Relaxed structures: La2Cu3Sn6

In La2Cu3Sn6, every Cu atom was replaced by Ag or Au. Each began in the structure of La2Cu3Sn6, and the atoms and the lattice relaxed within its symmetry.

La2Cu3Sn6 (I4mm), relaxed in PBEsol (Quantum ESPRESSO):
{"group": "I4mm", "cell": {"a": 4.458, "c": 25.631}, "sites": [["Cu", "2a", 0, 0, 0.4485], ["Cu", "4b", 0, 0.5, 0.0971], ["La", "2a", 0, 0, 0.0006], ["La", "2a", 0, 0, 0.6874], ["Sn", "2a", 0, 0, 0.1521], ["Sn", "2a", 0, 0, 0.5461], ["Sn", "4b", 0, 0.5, 0.284], ["Sn", "4b", 0, 0.5, 0.3954]]}

La2Ag3Sn6 (I4mm), relaxed in PBEsol (Quantum ESPRESSO):
{"group": "I4mm", "cell": {"a": 4.508, "c": 27.049}, "sites": [["Ag", "2a", 0, 0, 0.447], ["Ag", "4b", 0, 0.5, 0.1], ["La", "2a", 0, 0, 0.6931], ["La", "2a", 0, 0, 0.9964], ["Sn", "2a", 0, 0, 0.1638], ["Sn", "2a", 0, 0, 0.5434], ["Sn", "4b", 0, 0.5, 0.2831], ["Sn", "4b", 0, 0.5, 0.389]]}

La2Au3Sn6 (I4mm), unstable to distortion according to a learned potential, relaxed in PBEsol (Quantum ESPRESSO):
{"group": "I4mm", "cell": {"a": 4.533, "c": 26.838}, "sites": [["Au", "2a", 0, 0, 0.4476], ["Au", "4b", 0, 0.5, 0.0999], ["La", "2a", 0, 0, 0.6907], ["La", "2a", 0, 0, 0.9987], ["Sn", "2a", 0, 0, 0.1631], ["Sn", "2a", 0, 0, 0.5445], ["Sn", "4b", 0, 0.5, 0.2823], ["Sn", "4b", 0, 0.5, 0.3894]]}

La2Au3Sn6 (I4mm), held on the lattice of La2Cu3Sn6, relaxed in r2SCAN (VASP):
{"group": "I4mm", "cell": {"a": 4.506, "c": 26.0}, "sites": [["Au", "2a", 0, 0, 0.4467], ["Au", "4b", 0, 0.5, 0.1001], ["La", "2a", 0, 0, 0.6913], ["La", "2a", 0, 0, 0.9977], ["Sn", "2a", 0, 0, 0.165], ["Sn", "2a", 0, 0, 0.5449], ["Sn", "4b", 0, 0.5, 0.2819], ["Sn", "4b", 0, 0.5, 0.3891]]}

La2Au3Sn6 (I4mm), held on the lattice of La2Cu3Sn6, relaxed in PBEsol (Quantum ESPRESSO):
{"group": "I4mm", "cell": {"a": 4.459, "c": 25.629}, "sites": [["Au", "2a", 0, 0, 0.4465], ["Au", "4b", 0, 0.5, 0.101], ["La", "2a", 0, 0, 0.6907], ["La", "2a", 0, 0, 0.9978], ["Sn", "2a", 0, 0, 0.1676], ["Sn", "2a", 0, 0, 0.5451], ["Sn", "4b", 0, 0.5, 0.2805], ["Sn", "4b", 0, 0.5, 0.3885]]}
